Relaxed structures: amorphous Ta71Bi29 oxide

A learned potential made each cell by melting and quenching, and DFT then relaxed it at 0 K.

A cell of the glass, with its volume free (Bi9O71Ta23), relaxed in r2SCAN+rVV10:
103
Lattice="11.1732 0 0 0 11.1732 0 0 0 11.1732" pbc="T T T"
O 9.477 8.064 0.082
Ta 2.279 8.19 0.137
O 6.74 7.968 0.297
Ta 10.571 9.704 0.334
Bi 4.043 3.453 0.386
Ta 8.219 3.748 0.859
O 1.927 4.328 0.895
O 7.867 5.802 0.861
O 5.042 1.155 1.036
O 3.078 10.045 0.984
O 2.568 1.726 1.369
O 2.745 6.918 1.479
O 0.644 8.453 1.523
Bi 0.479 2.417 1.58
O 10.865 11.14 1.604
O 6.906 2.813 1.725
Ta 8.172 7.733 1.683
O 9.657 4.12 1.998
O 9.424 9.21 2.229
O 5.369 10.327 2.204
O 8.007 0.338 2.256
O 4.118 4.454 2.33
Ta 3.404 0.283 2.354
Ta 2.301 5.318 2.443
Ta 6.245 1.074 2.683
O 9.428 6.745 2.695
O 0.631 6.198 2.984
O 6.976 8.226 3.053
Ta 9.645 0.124 3.166
Ta 10.975 8.044 3.238
O 10.289 1.807 3.337
O 1.151 3.715 3.283
O 1.777 0.328 3.42
O 4.507 1.421 3.492
O 4.47 7.504 3.627
Ta 5.356 9.117 3.847
O 3.613 10.046 3.934
Bi 10.303 4.864 3.953
O 7.057 2.234 4.133
Bi 5.113 5.505 4.09
O 1.552 8.393 4.066
O 10.821 9.884 4.143
O 6.409 10.841 4.314
O 2.97 5.171 4.401
Ta 1.76 10.109 4.82
O 10.4 7.161 4.928
O 7.586 5.134 5.024
O 8.954 0.114 5.088
Bi 2.417 3.149 5.127
Ta 7.278 3.329 5.588
O 5.208 3.652 5.702
O 0.66 0.359 5.787
O 5.592 8.806 5.826
O 0.545 3.763 5.928
O 9.183 3.243 5.981
Ta 10.268 10.575 6.315
O 2.966 10.011 6.385
Bi 6.948 10.951 6.355
O 5.027 0.792 6.47
O 5.13 6.237 6.544
O 0.621 9.206 6.456
O 9.301 8.896 6.633
O 1.256 6.479 6.786
Ta 10.875 7.558 6.777
O 7.203 1.954 7.014
O 2.884 4.316 7.032
O 9.797 5.647 7.002
Bi 7.767 6.421 7.02
Ta 10.491 3.797 7.316
O 2.501 1.483 7.407
Ta 3.772 0.037 7.528
Ta 4.748 4.446 7.469
O 6.899 4.472 7.524
Ta 4.816 8.015 7.509
O 9.685 0.291 7.86
O 3.084 7.622 7.865
O 0.124 2.229 8.306
O 5.024 9.834 8.27
Ta 2.128 5.864 8.381
O 9.075 3.103 8.615
O 5.174 2.949 8.653
O 0.458 4.844 8.662
O 10.62 7.633 8.65
Ta 7.109 2.78 8.833
O 5.992 7.28 8.804
O 3.949 5.432 8.904
Ta 1.832 1.652 9.226
O 8.246 6.206 9.267
O 3.307 0.326 9.523
Ta 9.785 1.326 9.545
O 7.63 1.203 9.61
O 2.476 3.202 9.801
Bi 10.236 6.255 10.122
O 1.692 6.782 10.065
O 7.165 4.061 10.336
O 0.404 1.069 10.399
O 3.897 8.398 10.429
O 0.912 9.397 10.448
O 9.481 10.783 10.416
Ta 6.59 6.338 10.482
Bi 4.921 10.256 10.901
O 9.379 2.526 11.124
O 5.129 5.53 11.155

A cell of the glass, with its volume free (Bi9O66Ta21), relaxed in r2SCAN+rVV10:
96
Lattice="11.102 0 0 0 11.102 0 0 0 11.102" pbc="T T T"
Ta 3.628 0.672 0.125
O 9.329 11.016 0.209
O 7.68 4.288 0.277
O 4.088 9.77 0.286
Ta 7.259 0.011 0.53
Ta 7.569 7.562 0.467
O 5.755 7.038 0.558
O 2.444 7.782 0.645
O 5.468 0.553 0.993
O 0.568 9.682 1.057
O 7.114 9.292 1.195
O 7.806 1.714 1.342
O 11.056 1.727 1.288
O 9.759 4.187 1.536
O 0.823 6.303 1.712
Ta 10.617 11.092 1.734
O 2.871 0.848 1.843
O 8.417 6.665 1.858
Ta 7.864 3.407 1.984
Bi 0.792 3.563 1.96
Ta 1.321 8.133 2.334
Bi 4.821 9.146 2.574
O 6.167 3.814 2.755
O 2.64 9.445 2.811
O 9.038 10.771 2.782
O 10.625 8.406 2.878
O 0.596 0.124 3.395
Bi 9.781 6.642 3.558
Ta 2.502 0.303 3.683
O 8.674 3.047 3.706
O 6.749 10.133 3.913
O 0.142 3.598 4.043
O 1.695 7.188 3.998
O 4.287 7.505 4.028
O 2.738 2.093 4.127
O 4.343 10.757 4.078
O 8.449 8.142 4.31
Ta 8.752 10.069 4.517
O 5.79 1.843 4.694
Ta 5.55 3.776 4.656
O 3.928 4.78 4.713
O 9.717 0.775 5.042
O 6.965 4.993 4.967
Ta 9.895 2.765 5.144
Bi 6.473 7.147 5.117
Ta 5.831 0.013 5.32
Ta 3.048 6.715 5.29
O 10.363 9.513 5.434
O 2.04 10.766 5.504
Bi 2.201 3.183 5.902
O 0.419 1.932 6.037
O 7.7 10.766 5.993
Ta 0.263 11.046 6.015
O 5.382 9.374 6.228
O 10.071 4.443 6.253
O 1.47 5.746 6.295
O 8.405 2.553 6.488
O 2.888 8.089 6.519
O 5.585 3.611 6.638
O 4.824 6.592 6.573
O 7.818 6.903 6.743
O 3.496 1.808 6.933
O 5.9 0.762 7.211
Bi 7.645 4.275 7.452
Ta 0.1 5.317 7.561
Ta 4.605 8.319 7.594
O 0.107 10.922 7.825
Bi 7.935 0.816 7.985
O 10.06 6.749 7.999
O 8.96 9.381 8.02
Ta 4.896 2.296 8.081
O 1.005 3.511 8.138
Ta 8.262 7.696 8.402
O 6.327 8.061 8.542
O 3.686 9.727 8.498
O 6.793 2.7 8.735
O 3.8 3.847 8.818
O 9.633 4.256 9.024
O 1.394 5.765 9.017
O 3.831 7.395 9.331
Bi 10.48 9.803 9.646
O 4.545 1.358 9.685
Ta 2.068 3.798 9.7
O 1.118 8.216 9.743
O 7.945 6.272 9.943
O 7.002 11.073 9.862
Ta 2.848 9.101 10.099
Bi 4.864 5.752 10.162
O 8.638 8.551 10.316
O 2.147 10.861 10.276
Ta 9.424 4.941 10.733
O 2.469 2.363 10.805
Ta 1.187 6.492 10.835
O 10.357 6.61 10.824
O 0.465 4.397 10.88
O 2.883 5.234 10.962

A cell of the glass, with its volume free (Bi9O71Ta23), relaxed in r2SCAN+rVV10:
103
Lattice="11.3049 0 0 0 11.3049 0 0 0 11.3049" pbc="T T T"
Bi 9.743 9.716 0.023
O 10.741 7.179 0.136
Ta 5.847 5.534 0.183
Ta 0.901 6.163 0.655
Ta 10.93 1.475 0.808
O 2.609 3.733 0.893
O 7.57 4.354 0.915
O 6.621 7.203 0.881
O 1.556 9.495 1.053
O 5.229 9.495 1.223
O 5.202 3.902 1.33
O 7.98 9.685 1.489
O 9.665 0.179 1.592
O 1.183 0.744 1.719
Ta 2.785 11.126 1.724
O 0.025 4.978 1.833
O 2.044 6.905 1.915
O 3.76 1.347 2.285
O 7.315 1.584 2.346
O 10.587 2.524 2.411
Ta 3.577 3.313 2.416
Ta 6.415 8.678 2.387
Ta 6.869 3.421 2.465
Ta 8.221 11.26 2.946
O 3.617 5.052 3.15
O 6.162 5.291 3.21
O 5.083 7.729 3.288
O 2.88 10.01 3.295
O 1.892 3.136 3.448
Ta 0.18 3.856 3.403
O 8.3 4.064 3.516
O 7.957 7.378 3.53
Bi 1.605 8.185 3.594
O 6.735 10.212 3.571
O 5.315 2.883 3.756
O 9.455 10.123 4.035
O 0.381 5.734 4.239
Ta 4.494 6.22 4.35
O 8.814 1.126 4.457
Ta 7.589 5.684 4.468
O 0.446 0.435 4.732
O 2.984 7.153 4.811
Bi 9.677 8.077 4.808
O 10.82 3.572 5.184
O 9.245 5.804 5.436
O 6.162 6.617 5.437
Bi 2.641 11.214 5.378
Ta 10.136 0.157 5.474
Ta 5.4 2.91 5.706
O 4.318 4.723 5.678
O 1.671 9.251 5.674
O 6.923 4.134 5.786
O 6.259 1.304 6.133
Ta 11.25 5.409 6.087
O 3.541 2.485 6.156
O 4.622 10.381 6.268
O 8.357 8.103 6.458
O 10.407 9.806 6.528
O 1.701 4.899 6.639
Bi 8.897 3.067 6.722
O 0.095 7.226 6.676
O 8.066 10.798 6.846
O 10.266 1.292 7.067
Ta 6.12 10.886 7.163
Ta 3.292 4.17 7.289
O 1.63 10.982 7.314
Ta 1.025 9.011 7.487
O 10.235 4.595 7.576
O 4.383 6.234 7.695
Bi 6.717 6.749 7.696
O 5.171 3.358 7.798
Ta 8.863 9.306 7.945
O 6.501 9.071 8.01
O 2.351 7.887 8.156
O 2.089 2.801 8.409
O 10.636 8.789 8.649
O 5.653 0.555 8.727
Bi 0.575 1.004 8.687
O 7.85 2.807 8.691
O 8.448 7.607 8.988
O 3.051 4.92 9.133
Bi 10.302 6.447 9.274
Ta 5.693 2.376 9.446
Ta 3.709 6.825 9.37
O 1.251 10.011 9.399
O 8.436 10.182 9.645
O 5.749 6.923 9.78
O 4.094 8.748 9.917
O 6.217 4.386 10.02
O 8.79 5.188 10.005
O 4.045 2.56 10.266
Ta 2.256 3.473 10.29
Ta 8.233 3.5 10.483
O 0.923 4.875 10.495
Bi 6.218 9.021 10.503
O 10.716 0.202 10.644
O 2.044 7.34 10.565
Ta 2.347 9.294 10.677
O 1.044 2.106 10.776
O 6.846 2.069 10.901
O 9.784 2.718 11.12
O 4.057 5.917 11.22
O 3.321 10.922 11.221

A cell of the glass, with its volume free (Bi9O71Ta23), relaxed in r2SCAN+rVV10:
103
Lattice="11.4699 0 0 0 11.4699 0 0 0 11.4699" pbc="T T T"
Ta 2.292 1.713 0.019
O 3.555 3.259 0
Ta 5.902 7.309 0.245
O 7.829 7.595 0.197
Ta 10.18 0.152 0.293
O 10.249 2.075 0.369
Ta 9.51 8.436 0.439
O 5.617 1.021 0.533
O 0.775 0.494 0.589
O 5.064 5.593 0.566
O 6.308 9.839 0.822
O 1.2 3.281 0.865
O 8.92 4.046 0.987
O 10.635 9.932 1.048
O 8.362 0.219 1.274
Ta 10.928 3.941 1.277
Bi 3.139 4.851 1.409
O 3.202 0.918 1.51
O 1.005 8.142 1.708
O 0.057 5.591 1.909
Bi 1.927 10.366 1.876
O 9.792 7.653 2.105
O 5.698 7.676 2.171
O 6.294 2.822 2.308
Ta 4.978 1.51 2.384
O 4.005 9.97 2.571
O 10.291 0.354 2.7
Ta 5.816 9.475 2.742
O 10.585 3.098 2.925
O 3.899 3.165 2.94
O 6.268 0.112 2.982
O 7.78 9.612 3.027
Ta 11.311 7.09 3.2
Ta 8.292 11.461 3.217
Bi 7.906 3.741 3.329
O 1.547 2.064 3.573
Ta 11.277 1.518 3.858
O 8.174 1.734 3.931
O 1.705 6.954 3.852
O 4.175 1.047 4.165
O 10.475 5.977 4.384
O 10.984 8.663 4.468
Ta 3.073 2.809 4.66
O 5.645 9.323 4.737
O 4.602 6.418 4.945
O 0.435 11.331 4.941
O 2.429 4.562 4.995
O 9.02 10.827 4.98
O 6.769 4.108 5.115
O 10.437 2.135 5.35
Ta 2.691 6.502 5.377
Bi 3.111 11.052 5.513
Ta 10.594 10.1 5.573
Ta 5.265 7.93 5.905
O 3.304 8.329 5.941
O 2.362 1.557 5.966
O 4.47 3.051 6.046
O 7.021 7.201 6.307
O 9.545 4.356 6.394
O 1.05 6.816 6.515
Bi 10.069 6.413 6.566
Ta 6.174 3.502 6.755
O 7.707 2.284 6.97
Ta 9.553 2.623 6.961
O 3.304 5.96 7.328
O 10.245 9.423 7.287
O 4.297 11.394 7.274
O 10.158 0.63 7.353
O 0.176 2.688 7.624
O 6.092 5.078 7.755
O 5.277 8.301 7.836
O 1.5 11.214 7.828
Bi 3.492 1.75 8.085
O 11.349 5.493 8.217
O 8.679 5.956 8.305
Ta 1.75 6.3 8.257
Ta 7.134 6.895 8.254
Ta 0.217 0.799 8.485
O 5.429 2.586 8.466
Bi 8.672 10.42 8.61
O 7.946 8.494 8.769
O 9.646 3.034 8.958
Ta 0.183 3.857 9.209
Bi 4.273 9.74 9.176
O 1.93 4.62 9.29
O 1.807 7.842 9.289
O 6.187 10.75 9.634
O 0.943 2.105 9.877
Bi 5.177 4.415 9.901
O 6.271 6.417 9.934
O 10.74 11.352 9.882
O 3.234 0.81 10.145
O 7.116 3.76 10.428
O 8.245 1.216 10.517
Ta 8.778 3.078 10.746
O 10.635 4.355 10.744
O 4.684 8.337 10.831
O 10.894 7.693 10.881
O 8.773 10.127 10.876
Ta 1.361 7.894 11.319
Ta 6.869 11.343 11.301
O 2.275 9.565 11.398
O 2.285 6.319 11.453
